Relaxed structures from a DFT study of gaseous SiH2Cl; name: chlorosilyl radical

They can include metastable forms and fragments. An ion may have rearranged or come apart. Learned potentials proposed many of the starting structures.

The cation of SiH2Cl (1 Cl, 2 H and 1 Si atoms, charge +1, singlet), relaxed in ωB97X-D3(BJ):
4
pbc="F F F"
Si 0.046 0.047 -0.121
H 0.551 -0.919 -1.1
H 0.003 1.492 -0.364
Cl -0.6 -0.621 1.585

The anion of SiH2Cl (1 Cl, 2 H and 1 Si atoms, charge -1, singlet), relaxed in ωB97X-D3(BJ):
4
pbc="F F F"
Si 0.676 0.163 0.18
H 0.51 -0.7 -1.078
H -0.158 1.315 -0.397
Cl -1.028 -0.778 1.294
